Relaxed structures from a DFT study of one Ne atom in organosilicate glass (SiCOH) with two methyl groups to three Si (modelled as Si27C18O45H54)

They can include metastable forms, forms that only their symmetry keeps from distorting, and reference structures, such as a clean host or a free molecule. Many lattices were held, and may come from another functional. Learned potentials proposed many of the starting structures, and made any amorphous part.

A cell of the film (18 C, 54 H, 45 O and 27 Si atoms), relaxed in r2SCAN+rVV10:
144
Lattice="12.579 0.0609 0.2249 0.062 11.8359 0.0011 0.2299 -0.0009 12.4264" pbc="T T T"
O 0.993 9.772 0.109
H 7.363 8.212 0.336
Si 2.508 9.235 0.339
O 8.218 11.19 0.3
O 11.951 0.136 0.435
H 2.97 4.238 0.372
C 6.509 8.891 0.436
Si 4.391 11.753 0.507
H 9.035 5.938 0.683
O 3.443 10.482 0.781
Si 2.203 1.994 1.013
O 3.653 1.27 1.084
H 5.759 8.407 1.071
C 10.893 9.423 1.099
Si 12.342 10.539 1.119
H 11.602 3.023 1.185
C 2.391 3.807 1.193
H 1.412 4.296 1.225
H 6.019 6.15 1.152
Si 7.045 10.486 1.185
H 5.544 4.453 1.34
H 10.668 6.23 1.3
O 5.798 11.536 1.265
H 2.082 7.033 1.381
H 9.994 9.939 1.439
H 9.907 4.65 1.528
C 9.72 5.727 1.512
H 4.388 5.742 1.7
C 2.546 7.978 1.685
H 11.068 8.556 1.743
C 5.439 5.456 1.768
H 3.567 7.768 2.014
H 2.908 4.024 2.132
O 1.233 1.442 2.181
O 0.236 10.828 2.428
H 9.032 1.869 2.496
H 2 8.36 2.555
O 7.637 10.266 2.681
O 8.52 7.801 3.041
Si 0.448 0.418 3.141
Si 8.995 6.252 3.116
O 7.702 5.31 3.454
Si 6.071 5.438 3.492
C 8.851 1.714 3.566
H 8.446 0.705 3.68
O 11.631 1.179 3.773
Si 8.222 9.227 3.783
H 10.542 10.051 3.833
H 8.088 2.435 3.879
H 2.839 5.387 3.865
H 1.086 5.371 4.157
O 5.455 4.172 4.301
O 10.076 6.076 4.332
O 5.682 6.798 4.319
O 1.365 0.144 4.447
Si 10.413 1.969 4.491
O 10.794 3.56 4.548
C 2.067 5.415 4.639
C 9.753 9.864 4.568
O 7.063 8.973 4.912
H 2.154 6.384 5.144
H 9.583 10.784 5.133
H 5.003 1.293 5.158
O 1.96 2.597 5.189
H 10.122 9.103 5.265
Si 10.347 4.877 5.387
Si 6.395 7.631 5.52
H 6.688 1.659 5.568
Si 1.601 1.112 5.72
Si 5.313 3.631 5.842
C 5.646 1.831 5.86
Si 2.286 4.056 5.858
O 10.316 1.462 6.045
O 9.006 4.548 6.242
O 7.565 6.734 6.197
O 3.822 4.015 6.406
O 11.546 5.307 6.394
H 7.384 11.063 6.442
O 0.255 1.11 6.598
O 5.303 7.984 6.646
O 2.789 0.559 6.656
O 6.396 4.417 6.773
H 11.701 9.36 6.811
H 5.505 1.397 6.853
H 12.72 7.919 6.897
Si 7.745 5.298 6.957
O 1.247 4.247 7.11
O 4.089 10.196 7.241
Si 11.356 1.592 7.282
H 8.775 10.377 7.297
C 7.993 11.141 7.349
H 8.419 0.283 7.353
C 12.111 8.606 7.493
Si 12.241 4.529 7.664
O 11.441 3.112 7.827
O 1.53 10.438 7.819
Si 2.938 11.208 7.75
H 11.273 8.04 7.909
Si 4.865 8.927 7.875
O 10.846 0.577 8.425
Si 0.503 9.421 8.557
C 8.063 5.571 8.747
O 6.142 9.463 8.714
H 4.165 2.889 8.85
O 3.894 8.09 8.845
Si 6.948 10.885 8.827
H 8.84 6.328 8.889
O 5.832 0.291 8.961
H 8.385 4.649 9.243
C 12.069 5.436 9.247
H 7.155 5.93 9.244
H 12.579 6.401 9.248
O 3.303 11.79 9.214
H 2.489 5.461 9.443
H 11.015 5.592 9.495
O 1.341 8.399 9.506
O 12.069 10.362 9.706
Si 11.427 11.835 9.849
Si 4.54 0.697 9.868
C 4.297 2.517 9.872
H 12.511 4.824 10.04
Si 2.789 7.84 10.008
H 7.974 2.091 10.135
O 7.812 10.811 10.201
H 5.147 3.046 10.315
C 2.705 6.036 10.35
O 12.461 1.051 10.428
H 3.392 2.772 10.432
H 3.67 5.692 10.739
O 10.182 11.738 10.855
H 1.937 5.803 11.095
C 7.939 1.695 11.156
Si 8.609 11.79 11.227
O 4.805 0.083 11.346
O 3.258 8.647 11.341
H 6.907 1.759 11.511
H 8.547 2.343 11.796
H 6.304 9.039 11.868
Si 12.699 1.408 12
O 1.717 1.596 12.016
H 12.075 3.808 12.04
H 10.675 2.758 12.297
C 11.737 2.888 12.527
H 10.941 9.069 12.505

A cell of the film with one added Ne (18 C, 54 H, 1 Ne, 45 O and 27 Si atoms), relaxed in r2SCAN+rVV10:
145
Lattice="12.1381 -0.1756 0.0355 -0.1779 12.2876 0.3125 0.0369 0.3095 12.2571" pbc="T T T"
H 10.818 5.146 0.292
C 4.444 10.595 0.52
H 9.282 3.142 0.63
H 3.984 9.6 0.567
O 1.94 11.828 0.628
C 9.847 2.226 0.817
O 4.144 1.037 1.046
H 9.133 1.414 0.993
Si 10.675 9.322 0.995
H 5.445 10.533 0.955
O 7.116 4.549 1.093
O 4.624 6.795 1.228
Si 5.543 1.796 1.27
H 11.994 4.317 1.31
C 11.337 5.188 1.254
O 11.737 10.539 1.255
H 8.634 10.637 1.337
Si 0.149 6.915 1.434
H 8.299 8.899 1.353
Si 3.363 11.807 1.383
H 10.412 2.371 1.744
O 11.254 7.975 1.681
C 9.011 9.667 1.675
O 6.668 0.73 1.771
Ne 2.619 4.02 1.764
H 10.582 5.104 2.043
O 5.447 2.984 2.378
Si 6.547 4.19 2.598
O 1.075 6.746 2.758
Si 4.949 6.794 2.803
H 9.008 9.677 2.768
O 3.147 11.461 2.955
O 5.777 5.475 3.217
O 5.845 8.099 3.161
O 6.432 10.663 3.21
O 8.655 0.003 3.325
H 8.482 2.854 3.316
O 2.181 9.06 3.337
Si 6.877 12.209 3.43
H 11.479 11.85 3.523
O 3.572 6.818 3.642
C 7.906 3.692 3.719
Si 2.104 7.489 3.744
H 0.531 1.47 3.941
H 8.591 4.53 3.891
Si 2.942 10.301 4.05
H 2.196 2.043 4.122
Si 5.873 9.419 4.086
H 10.943 10.281 4.105
H 0.853 3.181 4.286
O 6.305 0.537 4.411
H 10.886 5.97 4.353
C 11.063 11.332 4.39
C 1.172 2.154 4.5
O 4.38 9.771 4.594
H 7.507 3.381 4.689
H 10.777 7.697 4.708
Si 9.453 12.022 4.929
C 10.892 6.707 5.162
H 11.8 11.358 5.199
O 1.589 7.367 5.262
O 2.124 10.842 5.325
O 9.758 1.161 5.388
O 6.817 9.202 5.377
H 10.02 6.524 5.798
O 4.188 0.133 5.911
O 8.737 10.937 5.908
Si 5.784 0.359 5.952
H 10.117 4.157 6.018
Si 0.316 6.792 6.098
Si 1.133 1.866 6.32
H 5.72 2.748 6.479
O 0.661 5.249 6.492
Si 7.439 10.192 6.53
H 3.788 5.537 6.74
Si 2.667 11.616 6.667
O 1.726 0.422 6.761
Si 10.174 1.851 6.805
H 8.596 3.772 6.844
C 9.678 3.619 6.862
O 6.321 11.322 6.907
O 11.777 1.749 6.988
C 6.143 1.856 6.953
O 2.025 3.034 7.029
H 7.215 1.999 7.105
O 0.195 7.702 7.433
Si 1.698 4.54 7.54
H 8.666 8.443 7.647
C 3.267 5.491 7.703
H 3.703 9.68 7.735
H 10.077 4.066 7.78
H 5.677 1.753 7.94
O 9.433 1.017 7.987
H 3.074 6.517 8.034
C 7.897 9.155 7.965
C 2.979 10.444 8.041
H 7.029 8.587 8.309
H 2.055 9.943 8.34
H 3.938 5.023 8.432
H 8.3 9.733 8.8
O 0.882 4.449 8.945
H 3.377 10.963 8.919
H 9.735 6.895 9.012
Si 12.05 7.724 9.045
O 11.77 9.317 9.258
Si 9.447 0.387 9.477
H 7.213 4.223 9.585
H 10.854 5.648 9.596
C 10.622 6.717 9.631
H 6.977 11.801 9.609
O 10.097 11.271 9.746
O 1.276 7.509 9.807
H 2.128 1.781 10.029
H 7.196 1.026 10.221
H 3.373 3.036 10.175
H 6.389 7.698 10.176
H 8.154 5.449 10.445
Si 11.232 10.324 10.388
C 7.544 12.369 10.354
O 10.197 1.417 10.479
Si 1.145 3.986 10.481
C 7.723 4.447 10.53
C 2.425 2.675 10.591
H 8.544 3.732 10.64
H 10.362 6.988 10.66
O 0.299 11.413 10.964
O 11.846 3.356 11.129
Si 1.876 6.902 11.174
O 3.46 7.21 11.169
C 6.215 7.921 11.232
O 1.622 5.312 11.298
H 5.981 8.985 11.322
H 7.534 11.805 11.294
H 2.612 2.385 11.628
O 5.217 5.284 11.615
O 10.606 9.456 11.622
Si 11.02 2.083 11.705
H 4.574 11.176 11.72
H 7.152 7.734 11.769
Si 6.523 4.35 11.915
Si 4.865 6.859 11.891
O 6.048 2.794 12.129
O 12.106 1.019 12.279
O 1.153 7.612 12.437
Si 0.44 12.016 12.474

A cell of the film with one added Ne (18 C, 54 H, 1 Ne, 45 O and 27 Si atoms), relaxed in r2SCAN+rVV10:
145
Lattice="12.1381 -0.1756 0.0355 -0.1779 12.2876 0.3125 0.0369 0.3095 12.2571" pbc="T T T"
H 10.805 5.155 0.294
C 4.458 10.587 0.528
H 9.295 3.137 0.641
H 4.002 9.591 0.58
O 1.954 11.82 0.611
C 9.861 2.22 0.823
O 4.147 1.032 1.035
H 9.147 1.407 0.997
Si 10.677 9.335 0.977
H 5.459 10.532 0.965
O 7.115 4.546 1.109
O 4.634 6.793 1.233
O 11.755 10.537 1.242
Si 5.54 1.798 1.27
H 11.995 4.325 1.295
C 11.332 5.193 1.252
H 8.272 9.01 1.268
H 8.697 10.727 1.308
Si 0.137 6.924 1.433
Si 3.371 11.802 1.379
C 9.012 9.729 1.631
H 10.428 2.362 1.749
O 11.235 7.982 1.669
O 6.666 0.739 1.783
H 10.585 5.097 2.047
O 5.425 2.989 2.373
Si 6.533 4.185 2.61
Ne 8.536 6.812 2.728
H 8.977 9.716 2.723
O 1.058 6.761 2.761
Si 4.947 6.793 2.81
O 3.146 11.465 2.952
O 5.77 5.473 3.231
O 5.837 8.101 3.172
O 6.431 10.665 3.214
O 8.649 0.007 3.336
H 8.443 2.816 3.322
O 2.179 9.067 3.34
Si 6.872 12.212 3.438
H 11.469 11.845 3.522
O 3.561 6.82 3.637
C 7.877 3.655 3.735
Si 2.096 7.496 3.744
H 8.575 4.476 3.93
H 0.53 1.455 3.954
H 2.192 2.032 4.134
Si 5.869 9.423 4.093
Si 2.94 10.308 4.051
H 10.925 10.277 4.097
H 0.845 3.168 4.293
O 6.297 0.534 4.421
H 10.887 5.966 4.353
C 11.053 11.325 4.389
C 1.168 2.143 4.51
O 4.376 9.78 4.6
H 7.464 3.331 4.695
H 10.782 7.693 4.705
Si 9.45 12.023 4.936
C 10.894 6.704 5.161
H 11.794 11.342 5.194
O 1.587 7.37 5.264
O 2.12 10.851 5.325
O 9.764 1.161 5.393
O 6.814 9.207 5.383
H 10.019 6.524 5.794
O 4.182 0.135 5.925
O 8.733 10.942 5.919
Si 5.778 0.359 5.963
H 10.122 4.159 6.013
Si 0.317 6.787 6.098
Si 1.129 1.863 6.332
H 5.714 2.747 6.492
O 0.666 5.243 6.485
Si 7.435 10.194 6.538
H 3.79 5.533 6.733
Si 2.66 11.615 6.674
O 1.718 0.417 6.774
Si 10.173 1.857 6.809
H 8.595 3.779 6.83
C 9.677 3.626 6.856
O 6.315 11.321 6.918
O 11.775 1.754 7.001
C 6.141 1.855 6.963
O 2.026 3.03 7.037
H 7.213 2 7.11
O 0.2 7.69 7.437
Si 1.7 4.539 7.538
H 8.666 8.444 7.649
C 3.27 5.49 7.697
H 3.698 9.675 7.737
H 10.071 4.076 7.775
O 9.427 1.029 7.993
H 5.679 1.751 7.951
H 3.078 6.517 8.025
C 7.896 9.154 7.97
C 2.974 10.437 8.042
H 7.029 8.582 8.313
H 2.05 9.936 8.341
H 3.941 5.023 8.427
H 8.298 9.73 8.806
O 0.885 4.461 8.946
H 3.369 10.957 8.922
H 9.739 6.902 9.017
Si -0.082 7.898 9.012
O 11.779 9.319 9.245
Si 9.451 0.388 9.477
H 7.239 4.235 9.6
H 10.853 5.653 9.604
C 10.624 6.723 9.637
H 6.984 11.793 9.614
O 10.107 11.276 9.729
O 1.28 7.51 9.813
H 2.132 1.789 10.011
H 7.201 1.016 10.23
H 3.376 3.043 10.168
H 6.409 7.71 10.192
Si 11.242 10.33 10.372
C 7.551 12.361 10.36
O 10.201 1.413 10.484
Si 1.148 3.99 10.479
C 7.743 4.453 10.549
H 8.177 5.455 10.472
C 2.428 2.678 10.58
H 8.562 3.736 10.661
H 10.365 6.996 10.665
O 0.308 11.419 10.948
O 11.848 3.357 11.124
Si 1.879 6.903 11.18
O 3.464 7.211 11.179
C 6.223 7.928 11.247
O 1.627 5.312 11.304
H 5.989 8.992 11.339
H 7.546 11.794 11.298
H 2.615 2.38 11.615
O 5.23 5.289 11.616
O 10.616 9.462 11.605
Si 11.03 2.082 11.705
H 4.588 11.162 11.726
H 7.156 7.739 11.793
Si 6.533 4.353 11.925
Si 4.873 6.862 11.896
O 6.055 2.796 12.131
O 12.121 1.02 12.272
O 1.15 7.614 12.44
Si 0.454 12.016 12.46

A cell of the film with one added Ne (18 C, 54 H, 1 Ne, 45 O and 27 Si atoms), relaxed in r2SCAN+rVV10:
145
Lattice="12.1381 -0.1756 0.0355 -0.1779 12.2876 0.3125 0.0369 0.3095 12.2571" pbc="T T T"
H 10.817 5.148 0.293
C 4.446 10.593 0.523
H 9.285 3.143 0.631
H 3.986 9.598 0.571
O 1.941 11.825 0.627
C 9.851 2.227 0.817
O 4.145 1.035 1.043
H 9.136 1.415 0.991
Si 10.674 9.323 0.995
H 5.447 10.533 0.957
O 7.119 4.547 1.099
O 4.628 6.803 1.227
Si 5.541 1.798 1.271
H 11.993 4.318 1.309
C 11.336 5.189 1.255
O 11.736 10.54 1.255
H 8.633 10.638 1.338
Si 0.148 6.916 1.435
H 8.299 8.9 1.354
Si 3.364 11.806 1.383
H 10.416 2.37 1.744
O 11.254 7.977 1.681
C 9.01 9.668 1.676
O 6.669 0.738 1.776
H 10.582 5.103 2.045
O 5.439 2.989 2.376
Si 6.542 4.19 2.602
O 1.074 6.748 2.759
Si 4.95 6.799 2.803
H 9.007 9.678 2.769
O 3.146 11.464 2.957
O 5.773 5.477 3.217
O 5.848 8.101 3.166
O 6.427 10.668 3.209
O 8.653 0.003 3.33
H 8.476 2.856 3.33
O 2.176 9.065 3.339
Si 6.875 12.213 3.433
H 11.476 11.848 3.527
O 3.572 6.827 3.642
C 7.895 3.693 3.73
Si 2.102 7.494 3.745
H 0.525 1.465 3.947
H 8.578 4.533 3.904
H 2.19 2.037 4.126
Si 5.871 9.424 4.087
Si 2.94 10.304 4.052
H 10.938 10.28 4.108
H 0.846 3.176 4.29
O 6.303 0.538 4.416
H 10.882 5.97 4.356
C 11.059 11.33 4.394
C 1.167 2.149 4.504
O 4.377 9.773 4.595
H 7.493 3.382 4.699
H 10.774 7.698 4.713
Si 9.452 12.023 4.934
C 10.89 6.707 5.165
H 11.797 11.355 5.203
O 1.588 7.369 5.263
O 2.123 10.847 5.327
O 9.759 1.163 5.39
O 6.816 9.21 5.377
H 10.019 6.523 5.803
O 4.186 0.136 5.918
O 8.736 10.941 5.916
Si 5.782 0.363 5.958
H 10.108 4.159 6.02
Ne 6.965 6.09 6.119
Si 0.316 6.791 6.099
Si 1.129 1.866 6.325
H 5.718 2.754 6.478
O 0.663 5.249 6.49
Si 7.436 10.196 6.534
H 3.791 5.532 6.728
Si 2.664 11.618 6.671
O 1.722 0.422 6.767
Si 10.172 1.853 6.808
H 8.589 3.771 6.848
C 9.671 3.621 6.865
O 6.32 11.326 6.914
O 11.774 1.753 6.995
C 6.141 1.863 6.955
O 2.025 3.033 7.031
H 7.213 2.007 7.105
O 0.196 7.7 7.434
Si 1.701 4.541 7.538
H 8.66 8.437 7.639
C 3.274 5.489 7.693
H 3.701 9.682 7.741
H 10.07 4.07 7.783
H 5.675 1.764 7.942
O 9.431 1.017 7.989
H 3.086 6.516 8.023
C 7.891 9.148 7.963
C 2.977 10.445 8.044
H 7.022 8.576 8.3
H 2.052 9.944 8.344
H 3.946 5.019 8.42
H 8.292 9.718 8.804
O 0.889 4.457 8.946
H 3.372 10.966 8.923
H 9.734 6.893 9.01
Si 12.051 7.72 9.047
O 11.772 9.313 9.261
Si 9.448 0.384 9.478
H 7.221 4.229 9.591
H 10.851 5.645 9.596
C 10.62 6.715 9.63
H 6.978 11.796 9.611
O 10.099 11.269 9.743
O 1.274 7.501 9.809
H 2.125 1.779 10.016
H 7.197 1.022 10.223
H 3.373 3.03 10.166
H 6.387 7.702 10.171
Si 11.232 10.322 10.388
C 7.545 12.365 10.356
O 10.197 1.414 10.479
Si 1.148 3.985 10.479
C 7.731 4.448 10.537
H 8.165 5.45 10.456
C 2.425 2.67 10.581
H 8.55 3.731 10.645
H 10.359 6.985 10.659
O 0.299 11.412 10.964
O 11.847 3.355 11.123
Si 1.878 6.897 11.176
O 3.461 7.208 11.169
C 6.215 7.926 11.228
O 1.629 5.306 11.304
H 5.981 8.99 11.317
H 7.536 11.801 11.296
H 2.613 2.375 11.617
O 5.225 5.289 11.617
O 10.605 9.457 11.622
Si 11.022 2.083 11.703
H 4.574 11.173 11.722
H 7.154 7.74 11.763
Si 6.528 4.351 11.919
Si 4.869 6.863 11.891
O 6.049 2.796 12.13
O 12.109 1.02 12.277
O 1.153 7.609 12.437
Si 0.441 12.015 12.473

A cell of the film with one added Ne (18 C, 54 H, 1 Ne, 45 O and 27 Si atoms), relaxed in r2SCAN+rVV10:
145
Lattice="12.1381 -0.1756 0.0355 -0.1779 12.2876 0.3125 0.0369 0.3095 12.2571" pbc="T T T"
H 10.843 5.145 0.275
C 4.457 10.588 0.535
H 9.299 3.149 0.626
H 4.006 9.589 0.6
O 1.953 11.824 0.618
C 9.861 2.231 0.813
O 4.153 1.034 1.039
H 9.143 1.421 0.985
Si 10.687 9.325 0.99
H 5.461 10.541 0.964
O 7.138 4.541 1.089
C 11.349 5.19 1.244
O 4.633 6.808 1.222
Si 5.548 1.801 1.263
H 12.001 4.317 1.314
H 8.306 8.916 1.337
O 11.748 10.543 1.25
H 8.657 10.651 1.348
Si 0.162 6.916 1.426
Si 3.371 11.805 1.383
H 10.425 2.372 1.74
O 11.269 7.978 1.671
C 9.024 9.672 1.673
O 6.676 0.744 1.776
H 10.583 5.113 2.023
O 5.444 2.998 2.361
Si 6.553 4.192 2.591
O 1.088 6.748 2.75
Si 4.961 6.804 2.796
H 9.018 9.666 2.766
O 3.142 11.47 2.957
O 5.795 5.487 3.202
O 5.852 8.111 3.159
O 6.44 10.675 3.211
O 8.655 0.021 3.339
H 8.461 2.831 3.339
O 2.19 9.062 3.337
Si 6.878 12.222 3.436
H 11.486 11.863 3.543
O 3.584 6.822 3.638
C 7.897 3.684 3.726
Si 2.115 7.49 3.74
H 8.595 4.511 3.891
H 0.211 1.666 4.029
H 1.979 1.732 4.034
Si 5.879 9.43 4.085
Si 2.945 10.306 4.051
H 10.933 10.292 4.107
H 1.04 3.211 4.293
H 10.889 5.976 4.345
O 6.293 0.544 4.413
C 11.06 11.339 4.403
C 1.075 2.135 4.504
O 4.386 9.784 4.592
H 7.485 3.394 4.698
Ne 3.844 3.774 4.723
H 10.792 7.706 4.696
Si 9.452 12.034 4.943
C 10.899 6.715 5.152
H 11.793 11.354 5.215
O 1.598 7.36 5.256
O 2.126 10.84 5.328
O 9.763 1.171 5.403
O 6.821 9.21 5.377
H 10.025 6.54 5.787
O 4.173 0.149 5.916
O 8.73 10.953 5.922
Si 5.771 0.367 5.954
H 10.123 4.168 6.055
Si 0.321 6.791 6.09
Si 1.1 1.864 6.329
H 5.723 2.756 6.487
O 0.658 5.245 6.479
Si 7.431 10.202 6.535
H 3.755 5.584 6.693
Si 2.655 11.624 6.67
O 1.7 0.418 6.754
Si 10.16 1.857 6.828
H 8.58 3.779 6.839
C 9.661 3.625 6.884
O 6.304 11.326 6.906
O 11.761 1.756 7.036
C 6.14 1.86 6.958
O 2.014 3.025 7.019
H 7.213 1.994 7.111
O 0.204 7.697 7.428
Si 1.699 4.536 7.523
C 3.27 5.487 7.67
H 8.666 8.461 7.655
H 10.037 4.066 7.815
H 3.713 9.716 7.776
H 5.673 1.758 7.945
O 9.407 1.018 8
C 7.888 9.165 7.97
H 3.083 6.495 8.056
C 2.971 10.47 8.058
H 7.023 8.587 8.306
H 3.971 4.99 8.351
H 2.051 9.96 8.354
H 8.279 9.743 8.81
O 0.893 4.458 8.935
H 3.345 11.013 8.934
H 9.744 6.897 9.011
Si -0.076 7.896 9.005
O 11.784 9.314 9.255
Si 9.447 0.378 9.485
H 7.223 4.227 9.58
H 10.861 5.647 9.592
C 10.631 6.717 9.627
H 6.98 11.781 9.636
O 10.11 11.27 9.734
O 1.287 7.5 9.8
H 2.126 1.776 9.998
H 3.377 3.025 10.147
H 6.41 7.702 10.176
H 7.203 0.997 10.265
H 8.177 5.442 10.443
Si 11.243 10.324 10.381
C 7.553 12.344 10.381
O 10.202 1.41 10.481
Si 1.155 3.983 10.467
C 7.737 4.443 10.524
C 2.429 2.664 10.564
H 8.552 3.721 10.629
H 10.375 6.988 10.658
O 0.309 11.415 10.957
O 11.854 3.354 11.113
Si 1.891 6.894 11.166
O 3.474 7.205 11.159
C 6.229 7.927 11.231
O 1.64 5.303 11.292
H 5.992 8.991 11.316
H 7.558 11.769 11.314
H 2.619 2.367 11.598
O 5.237 5.289 11.62
O 10.615 9.46 11.617
Si 11.031 2.083 11.699
H 4.577 11.153 11.73
H 7.163 7.744 11.774
Si 6.54 4.348 11.911
Si 4.88 6.864 11.887
O 6.058 2.793 12.12
O 12.121 1.022 12.272
O 1.169 7.607 12.428
Si 0.452 12.017 12.467

A cell of the film with one added Ne (18 C, 54 H, 1 Ne, 45 O and 27 Si atoms), relaxed in r2SCAN+rVV10:
145
Lattice="12.1381 -0.1756 0.0355 -0.1779 12.2876 0.3125 0.0369 0.3095 12.2571" pbc="T T T"
O 1.118 7.328 0.198
H 10.817 5.161 0.305
C 4.467 10.583 0.516
H 4.016 9.587 0.605
O 1.963 11.821 0.594
H 9.281 3.117 0.697
C 9.881 2.221 0.879
H 5.474 10.543 0.94
O 4.159 1.044 0.991
Si 10.67 9.357 0.969
H 9.197 1.392 1.091
O 7.126 4.56 1.107
Si 5.548 1.809 1.249
O 4.676 6.84 1.211
O 11.754 10.554 1.232
H 12.004 4.346 1.321
C 11.338 5.21 1.266
H 8.283 8.986 1.322
H 8.659 10.716 1.322
Si 0.133 6.948 1.441
Si 3.385 11.813 1.351
O 11.222 8 1.656
C 9.014 9.734 1.651
O 6.663 0.745 1.776
H 10.471 2.399 1.784
H 10.585 5.12 2.056
O 5.429 2.997 2.355
Si 6.529 4.199 2.601
H 9.011 9.733 2.744
O 1.042 6.804 2.779
Si 4.954 6.818 2.794
O 3.171 11.492 2.929
O 5.752 5.482 3.213
O 5.855 8.107 3.191
O 6.443 10.666 3.195
O 2.178 9.108 3.344
O 8.622 0.045 3.365
H 8.425 2.831 3.377
Si 6.852 12.219 3.437
H 11.446 11.935 3.481
O 3.559 6.855 3.602
C 7.87 3.7 3.743
Si 2.1 7.536 3.743
H 8.578 4.524 3.882
H 0.626 1.432 3.98
Si 2.954 10.349 4.04
H 10.939 10.348 4.038
Si 5.879 9.441 4.094
H 2.275 2.025 4.21
H 0.916 3.149 4.328
C 11.057 11.393 4.346
O 6.227 0.509 4.404
H 10.912 5.977 4.361
C 1.239 2.126 4.555
O 4.385 9.808 4.592
H 7.461 3.442 4.724
H 10.806 7.704 4.724
Si 9.454 12.053 4.939
H 11.813 11.406 5.136
C 10.923 6.711 5.173
O 1.614 7.402 5.271
O 2.142 10.925 5.302
O 9.758 1.18 5.419
O 6.819 9.243 5.389
H 10.054 6.526 5.814
O 8.779 10.938 5.913
O 4.203 0.121 6.049
Si 5.791 0.373 5.978
H 10.184 4.167 5.986
Si 0.35 6.799 6.104
Si 1.156 1.85 6.376
H 5.663 2.767 6.426
O 0.717 5.259 6.487
Si 7.47 10.215 6.54
Si 2.66 11.595 6.709
O 1.732 0.403 6.837
Si 10.189 1.881 6.826
C 9.739 3.662 6.847
H 8.661 3.845 6.835
H 3.846 5.49 6.819
C 6.187 1.92 6.883
H 7.26 2.122 6.887
O 6.381 11.367 6.934
O 11.789 1.741 7.014
O 2.035 3.026 7.089
O 0.223 7.702 7.442
Si 1.714 4.544 7.569
H 8.646 8.415 7.625
H 10.159 4.12 7.751
C 3.291 5.478 7.764
H 2.32 9.413 7.75
H 5.856 1.846 7.923
O 9.427 1.093 8.025
C 7.925 9.166 7.965
C 2.897 10.308 8.002
H 3.101 6.515 8.06
H 3.952 10.02 8.072
H 7.045 8.643 8.347
H 3.929 5.021 8.53
H 8.385 9.731 8.779
O 0.86 4.482 8.955
H 9.734 6.94 9.014
Si -0.08 7.922 9.012
H 2.564 10.655 8.984
O 11.777 9.341 9.239
Ne 4.314 0.417 9.354
Si 9.437 0.405 9.489
H 7.272 4.224 9.6
H 10.843 5.678 9.587
C 10.621 6.749 9.628
H 6.976 11.808 9.569
O 10.108 11.303 9.708
O 1.272 7.532 9.827
H 2.075 1.799 10.048
H 6.314 7.695 10.092
H 3.33 3.044 10.169
H 7.178 0.991 10.251
C 7.534 12.348 10.342
Si 11.236 10.356 10.361
O 10.164 1.4 10.542
Si 1.108 4.008 10.491
C 7.764 4.476 10.547
H 8.175 5.485 10.451
C 2.384 2.695 10.6
H 8.599 3.781 10.68
H 10.366 7.016 10.66
O 0.303 11.444 10.939
O 11.805 3.37 11.124
C 6.186 7.942 11.15
Si 1.864 6.914 11.192
O 3.451 7.196 11.182
H 5.94 9.005 11.224
O 1.583 5.329 11.32
H 7.527 11.741 11.255
H 2.582 2.41 11.636
O 5.243 5.302 11.614
H 7.15 7.783 11.646
O 10.602 9.495 11.596
Si 11.017 2.087 11.734
H 4.58 11.125 11.705
Si 6.55 4.37 11.919
Si 4.876 6.875 11.875
O 6.08 2.81 12.118
O 12.138 1.042 12.277
Si 0.458 12.033 12.453
